Relaxed structures: P6/mmm MgB2(10-11) on Pm-3m BaSnO3(100)

4 cells of MgB2(10-11) on 3 of BaSnO3(100), with [1-210] along [011]; the film is strained by −0.3% and −5.0% in the plane and +0.4% along its normal. The learned potential PET-MAD placed the film on the substrate, for up to three pairs of terminations. DFT then relaxed up to 6 Å on each side of the interface, with the rest of the substrate held and the rest of the film rigid, and the same atoms of each slab alone.

The interface (48 B, 15 Ba, 24 Mg, 45 O and 15 Sn atoms), relaxed in r2SCAN+rVV10:
147
Lattice="4.1233 4.1233 0 -8.2465 4.1233 0 0 0 46.08" pbc="T T F"
O -2.065 2.06 6.967
O 2.059 2.06 6.967
O -2.065 6.183 6.967
Ba -8.245 4.122 7.091
Ba -4.122 4.122 7.091
Ba 0.001 4.122 7.091
Sn -2.063 2.059 9.006
O 0 2.06 9.027
Sn 2.06 2.059 9.006
O -6.184 4.122 9.027
O -2.061 4.122 9.027
O 2.062 4.122 9.027
O -4.123 6.183 9.027
Sn -2.063 6.183 9.006
O 0 6.183 9.027
O -2.063 2.062 11.077
O 2.061 2.062 11.077
Ba -4.126 4.12 11.106
Ba -0.002 4.12 11.106
Ba 4.121 4.12 11.106
O -2.063 6.185 11.077
O -4.123 2.062 13.14
Sn -2.062 2.062 13.14
O 0 2.062 13.14
Sn 2.062 2.062 13.14
O -6.185 4.123 13.14
O -2.062 4.123 13.14
O 2.062 4.123 13.14
O -4.123 6.185 13.14
Sn -2.062 6.185 13.14
Ba 0 0 15.201
O -2.062 2.062 15.201
O 2.062 2.062 15.201
Ba -4.123 4.123 15.201
Ba 0 4.123 15.201
O -2.062 6.185 15.201
O -4.123 2.062 17.263
Sn -2.062 2.062 17.263
O 0 2.062 17.263
Sn 2.062 2.062 17.263
O -6.185 4.123 17.263
O -2.062 4.123 17.263
O 2.062 4.123 17.263
O -4.123 6.185 17.263
Sn -2.062 6.185 17.263
Ba 0 0 19.325
O -2.062 2.062 19.325
O 2.062 2.062 19.325
Ba -4.123 4.123 19.325
Ba 0 4.123 19.325
O -2.062 6.185 19.325
O -4.118 2.064 21.408
Sn -2.045 2.053 21.364
O 0.037 2.058 21.384
O -6.154 4.148 21.437
O -2.094 4.136 21.384
O 2.063 4.098 21.403
Sn -6.172 6.188 21.396
Sn -2.059 6.205 21.382
O -4.129 6.211 21.457
Ba -0.002 4.106 23.287
O -1.92 1.99 23.369
Ba -4.131 4.208 23.413
O -2.086 6.256 23.435
Ba -8.21 4.139 23.565
O -6.166 6.134 23.648
Sn -2.262 2.08 25.544
O 1.337 4.134 25.467
Sn -1.872 6.227 25.596
Sn -6.018 6.262 25.773
O -3.94 6.38 25.844
O -5.89 4.16 25.899
O -0.413 1.211 26.336
Mg 0.454 4.02 27.261
O -1.437 3.82 27.382
O -3.428 1.797 27.458
B -0.361 0.907 27.715
Mg -3.924 6.384 28.039
B 1.972 2.577 28.101
Mg -5.925 4.319 28.07
B -4.245 2.609 28.229
B -2.181 4.66 28.186
Mg -1.878 2.33 28.62
B 2.638 4.034 28.661
B -1.663 6.202 28.734
B 0.566 1.967 28.758
B -3.619 4.05 28.911
B -2.332 6.891 30.141
B -0.137 2.658 30.222
B 1.929 4.72 30.195
B -4.347 4.794 30.217
Mg 2.221 2.363 30.529
Mg 0.145 0.305 30.592
Mg -4.013 2.371 30.632
Mg -1.917 4.47 30.615
B 0.494 4.092 30.931
B -1.586 2.035 30.964
B -5.76 4.133 30.971
B -3.694 6.202 30.974
B -2.331 2.783 32.349
B -0.26 4.837 32.341
B -6.464 4.849 32.372
B -4.401 6.912 32.375
Mg 0.061 2.46 32.735
Mg -4.084 4.537 32.737
Mg 2.12 4.517 32.733
Mg -2.023 6.598 32.735
B -3.753 2.143 33.124
B -7.876 4.205 33.124
B -1.691 4.205 33.124
B -5.814 6.266 33.124
B -0.38 0.831 34.529
B -4.503 2.893 34.529
B 1.682 2.893 34.529
B -2.441 4.954 34.529
Mg -2.11 2.563 34.866
Mg -6.233 4.625 34.866
Mg -0.048 4.625 34.866
Mg -4.171 6.687 34.866
B 0.267 2.247 35.233
B -3.856 4.309 35.233
B 2.329 4.309 35.233
B -1.794 6.371 35.233
B -0.479 2.994 36.653
B -4.602 5.056 36.653
B 1.583 5.056 36.653
B -2.54 7.117 36.653
Mg -0.145 0.6 36.92
Mg -4.269 2.662 36.92
Mg 1.916 2.662 36.92
Mg -2.207 4.723 36.92
B -1.849 2.303 37.346
B -5.972 4.364 37.346
B 0.213 4.364 37.346
B -3.91 6.426 37.346
B -2.617 3.073 38.861
B -6.741 5.134 38.861
B -0.556 5.134 38.861
B -4.679 7.196 38.861
Mg -0.23 2.746 39.154
Mg -4.353 4.808 39.154
Mg 1.832 4.808 39.154
Mg -2.291 6.869 39.154
B 0.125 0.331 39.276
B -3.998 2.393 39.276
B 2.187 2.393 39.276
B -1.937 4.455 39.276

The strained slab of P6/mmm MgB2(10-11) alone (48 B and 24 Mg atoms), relaxed in r2SCAN+rVV10:
72
Lattice="4.1233 4.1233 0 -8.2465 4.1233 0 0 0 24" pbc="T T F"
B -0.125 0.664 6.463
B -4.248 2.726 6.463
B 1.937 2.726 6.462
B -2.187 4.787 6.462
Mg -1.832 2.37 6.614
Mg -5.955 4.431 6.614
Mg 0.23 4.431 6.614
Mg -3.894 6.493 6.614
B 0.571 2.027 6.859
B -3.552 4.088 6.859
B 2.632 4.088 6.858
B -1.491 6.15 6.858
B -0.181 2.776 8.446
B -4.304 4.838 8.446
B 1.881 4.838 8.446
B -2.242 6.9 8.446
Mg 0.178 0.356 8.835
Mg -3.946 2.418 8.835
Mg 2.239 2.418 8.835
Mg -1.884 4.48 8.835
B -1.542 2.075 9.119
B -5.665 4.137 9.119
B 0.519 4.137 9.119
B -3.604 6.198 9.119
B -2.29 2.824 10.56
B -6.413 4.886 10.56
B -0.228 4.886 10.56
B -4.352 6.947 10.56
Mg 0.094 2.501 10.929
Mg -4.03 4.563 10.929
Mg 2.155 4.563 10.929
Mg -1.968 6.624 10.929
B -3.707 2.176 11.299
B -7.83 4.238 11.299
B -1.645 4.238 11.299
B -5.768 6.3 11.299
B -0.333 0.864 12.704
B -4.457 2.926 12.704
B 1.728 2.926 12.704
B -2.395 4.988 12.704
Mg -2.064 2.597 13.041
Mg -6.187 4.658 13.041
Mg -0.002 4.658 13.041
Mg -4.125 6.72 13.041
B 0.313 2.281 13.408
B -3.81 4.342 13.408
B 2.375 4.342 13.408
B -1.748 6.404 13.408
B -0.433 3.028 14.828
B -4.556 5.089 14.828
B 1.629 5.089 14.828
B -2.494 7.151 14.828
Mg -0.099 0.633 15.095
Mg -4.223 2.695 15.095
Mg 1.962 2.695 15.095
Mg -2.161 4.756 15.095
B -1.802 2.336 15.521
B -5.926 4.398 15.521
B 0.259 4.398 15.521
B -3.864 6.459 15.521
B -2.571 3.106 17.036
B -6.694 5.168 17.036
B -0.51 5.168 17.036
B -4.633 7.229 17.036
Mg -0.184 2.779 17.329
Mg -4.307 4.841 17.329
Mg 1.878 4.841 17.329
Mg -2.245 6.903 17.329
B 0.171 0.365 17.451
B -3.952 2.426 17.451
B 2.233 2.426 17.451
B -1.891 4.488 17.451
